Relaxed structures: Im-3m V(110) on C2/m Gd3BiO3(20-1)

13 cells of V(110) on 2 of Gd3BiO3(20-1), with [1-1-5] along [010]; the film is strained by +3.0% and −2.6% in the plane and −0.2% along its normal. The learned potential PET-MAD placed the film on the substrate, for up to three pairs of terminations. DFT then relaxed up to 6 Å on each side of the interface, with the rest of the substrate held and the rest of the film rigid, and the same atoms of each slab alone.

The interface (Bi16Gd48O48V78), relaxed in r2SCAN+rVV10:
190
Lattice="-7.8693 0 0 -1.9673 -10.3994 0 0 0 51.2" pbc="T T F"
Bi -5.909 -4.817 6.688
Bi -1.974 -4.817 6.688
Gd -5.902 -1.46 7.766
Gd -1.967 -1.46 7.766
Gd -7.869 -7.624 8.533
Gd -3.935 -7.624 8.533
O -7.869 -1.696 8.711
O -3.935 -1.696 8.711
O -7.869 -10.027 8.982
O -3.934 -10.027 8.982
Gd -7.871 -4.03 9.229
Gd -3.937 -4.03 9.229
O -5.901 -7.988 9.457
O -1.966 -7.988 9.457
O -7.869 -6.078 10.027
O -3.935 -6.078 10.027
Gd -5.901 -10.154 10.167
Gd -1.966 -10.154 10.167
O -5.901 -3.936 10.364
O -1.966 -3.936 10.364
Gd -5.902 -6.286 11.096
Gd -1.967 -6.286 11.096
O -7.869 -1.459 11.792
O -3.934 -1.459 11.792
Gd -5.902 -2.61 12.073
Gd -1.967 -2.61 12.073
Bi -7.869 -8.622 12.633
Bi -3.935 -8.622 12.633
Bi -7.869 -4.8 13.412
Bi -3.935 -4.8 13.412
Gd -7.869 -0.413 13.972
Gd -3.935 -0.413 13.972
O -5.902 -1.522 14.279
O -1.967 -1.522 14.279
Gd -5.902 -7.152 15.01
Gd -1.967 -7.152 15.01
Gd -5.902 -3.397 15.643
Gd -1.967 -3.397 15.643
O -5.902 -9.622 15.854
O -1.967 -9.622 15.854
O -7.869 -7.375 16.109
O -3.935 -7.375 16.109
O -5.902 -5.443 16.506
O -1.967 -5.443 16.506
O -7.869 -3.196 16.761
O -3.935 -3.196 16.761
Gd -7.869 -9.421 16.972
Gd -3.935 -9.421 16.972
Gd -7.869 -5.666 17.605
Gd -3.935 -5.666 17.605
O -5.902 -0.896 18.336
O -1.967 -0.896 18.336
Gd -7.869 -2.006 18.643
Gd -3.935 -2.006 18.643
Bi -5.902 -8.018 19.203
Bi -1.967 -8.018 19.203
Bi -5.902 -4.196 19.982
Bi -1.967 -4.196 19.982
Gd -7.869 -10.208 20.542
Gd -3.935 -10.208 20.542
O -7.869 -0.918 20.849
O -3.935 -0.918 20.849
Gd -7.869 -6.547 21.58
Gd -3.935 -6.547 21.58
Gd -7.869 -2.792 22.213
Gd -3.935 -2.792 22.213
O -7.869 -9.017 22.424
O -3.935 -9.017 22.424
O -5.902 -6.77 22.68
O -1.967 -6.77 22.68
O -7.869 -4.839 23.076
O -3.935 -4.839 23.076
O -5.902 -2.591 23.332
O -1.967 -2.591 23.332
Gd -5.902 -8.816 23.542
Gd -1.967 -8.816 23.542
Gd -5.902 -5.062 24.175
Gd -1.967 -5.062 24.175
O -7.869 -0.292 24.907
O -3.935 -0.292 24.907
Gd -5.902 -1.401 25.213
Gd -1.967 -1.401 25.213
Bi -7.869 -7.413 25.773
Bi -3.935 -7.413 25.773
Bi -7.869 -3.591 26.552
Bi -3.935 -3.591 26.552
Gd -5.904 -9.624 27.007
Gd -1.954 -9.624 27.009
O -5.896 -0.323 27.384
O -1.962 -0.302 27.395
Gd -5.892 -5.853 28.15
Gd -1.939 -5.853 28.138
O -5.911 -8.305 28.791
O -1.925 -8.31 28.796
Gd -5.873 -2.071 28.972
Gd -1.945 -2.065 28.967
O -3.908 -6.146 29.242
O -7.858 -6.142 29.288
Gd -7.85 -8.298 29.849
Gd -3.919 -8.319 29.76
O -5.878 -4.227 29.775
O -1.94 -4.226 29.768
O -7.844 -2.233 30.111
O -3.905 -2.242 30.122
O -5.868 -0.144 30.479
O -1.942 -0.134 30.467
Gd -7.847 -4.461 30.818
Gd -3.898 -4.484 30.801
Gd -3.902 -0.551 31.545
Gd -7.843 -0.537 31.526
Bi -5.803 -7.186 32.089
Bi -2.025 -7.333 32.159
V -4.96 -4.868 34.149
V -2.831 -3.226 34.147
V -4.084 -7.325 34.218
V -7.271 -6.374 34.211
V -2.066 -5.431 34.158
V -7.838 -3.985 34.221
V -5.655 -2.56 34.18
V -6.267 -9.019 34.34
V -3.364 -9.786 34.361
V -0.624 -1.715 34.359
V -3.48 -1.006 34.449
V -6.299 -0.315 34.411
V -9.017 -8.382 34.475
V -5.599 -6.854 36.219
V -3.493 -5.269 36.228
V -4.783 -9.315 36.307
V -2.716 -7.671 36.269
V -8.493 -6.076 36.257
V -6.352 -4.512 36.264
V -1.365 -3.708 36.328
V -4.226 -2.959 36.332
V -1.931 -10.155 36.405
V -7.66 -8.515 36.364
V -7.059 -2.178 36.394
V -2.057 -1.361 36.437
V -4.935 -0.584 36.434
V -6.248 -8.849 38.414
V -9.134 -8.068 38.424
V -4.148 -7.271 38.389
V -7.014 -6.491 38.402
V -2.028 -5.724 38.375
V -4.896 -4.96 38.375
V -7.772 -4.159 38.432
V -2.782 -3.369 38.433
V -3.393 -9.659 38.453
V -5.642 -2.578 38.455
V -0.664 -1.739 38.465
V -3.54 -0.923 38.465
V -6.402 -0.117 38.472
V -1.954 -10.11 40.488
V -4.83 -9.31 40.488
V -7.705 -8.51 40.488
V -2.711 -7.71 40.488
V -5.586 -6.91 40.488
V -8.462 -6.11 40.488
V -3.468 -5.31 40.488
V -6.343 -4.51 40.488
V -1.349 -3.71 40.488
V -4.224 -2.91 40.488
V -7.1 -2.11 40.488
V -2.106 -1.31 40.488
V -4.981 -0.51 40.488
V -3.397 -9.71 42.617
V -6.272 -8.91 42.617
V -9.147 -8.11 42.617
V -4.153 -7.31 42.617
V -7.029 -6.51 42.617
V -2.034 -5.71 42.617
V -4.91 -4.91 42.617
V -7.785 -4.11 42.617
V -2.791 -3.31 42.617
V -5.667 -2.51 42.617
V -0.672 -1.711 42.617
V -3.548 -0.91 42.617
V -6.423 -0.111 42.617
V -1.964 -10.111 44.58
V -4.84 -9.311 44.58
V -7.715 -8.511 44.58
V -2.721 -7.711 44.58
V -5.596 -6.911 44.58
V -8.472 -6.111 44.58
V -3.478 -5.311 44.58
V -6.353 -4.511 44.58
V -1.359 -3.711 44.58
V -4.234 -2.911 44.58
V -7.11 -2.111 44.58
V -2.116 -1.311 44.58
V -4.991 -0.511 44.58

The strained slab of Im-3m V(110) alone (V78), relaxed in r2SCAN+rVV10:
78
Lattice="-7.8693 0 0 -1.9673 -10.3994 0 0 0 24" pbc="T T F"
V -3.316 -9.701 6.886
V -6.191 -8.901 6.886
V -9.066 -8.101 6.886
V -4.072 -7.301 6.886
V -6.948 -6.502 6.886
V -1.954 -5.702 6.886
V -4.829 -4.902 6.886
V -7.704 -4.102 6.886
V -2.71 -3.302 6.886
V -5.586 -2.502 6.886
V -0.592 -1.702 6.886
V -3.467 -0.902 6.886
V -6.342 -0.102 6.886
V -9.747 -10.102 8.855
V -4.753 -9.302 8.855
V -7.628 -8.502 8.855
V -2.634 -7.702 8.855
V -5.509 -6.903 8.855
V -8.385 -6.103 8.855
V -3.391 -5.303 8.855
V -6.266 -4.503 8.855
V -1.272 -3.703 8.855
V -4.147 -2.903 8.855
V -7.023 -2.103 8.855
V -2.029 -1.303 8.855
V -4.904 -0.503 8.855
V -3.314 -9.702 10.992
V -6.189 -8.902 10.992
V -9.064 -8.102 10.992
V -4.07 -7.302 10.992
V -6.946 -6.503 10.992
V -1.952 -5.702 10.992
V -4.827 -4.903 10.992
V -7.702 -4.103 10.992
V -2.708 -3.303 10.992
V -5.584 -2.503 10.992
V -0.59 -1.703 10.992
V -3.465 -0.903 10.992
V -6.34 -0.103 10.992
V -9.745 -10.102 13.04
V -4.751 -9.302 13.04
V -7.627 -8.502 13.04
V -2.633 -7.702 13.04
V -5.508 -6.902 13.04
V -8.383 -6.102 13.04
V -3.389 -5.302 13.04
V -6.265 -4.502 13.04
V -1.271 -3.702 13.04
V -4.146 -2.903 13.04
V -7.021 -2.103 13.04
V -2.027 -1.303 13.04
V -4.903 -0.503 13.04
V -3.318 -9.702 15.169
V -6.194 -8.902 15.169
V -9.069 -8.102 15.169
V -4.075 -7.302 15.169
V -6.95 -6.502 15.169
V -1.956 -5.702 15.169
V -4.832 -4.902 15.169
V -7.707 -4.102 15.169
V -2.713 -3.303 15.169
V -5.588 -2.503 15.169
V -0.594 -1.703 15.169
V -3.47 -0.903 15.169
V -6.345 -0.103 15.169
V -9.755 -10.103 17.132
V -4.761 -9.303 17.132
V -7.637 -8.503 17.132
V -2.643 -7.703 17.132
V -5.518 -6.903 17.132
V -8.394 -6.103 17.132
V -3.4 -5.303 17.132
V -6.275 -4.503 17.132
V -1.281 -3.703 17.132
V -4.156 -2.903 17.132
V -7.032 -2.103 17.132
V -2.038 -1.303 17.132
V -4.913 -0.503 17.132
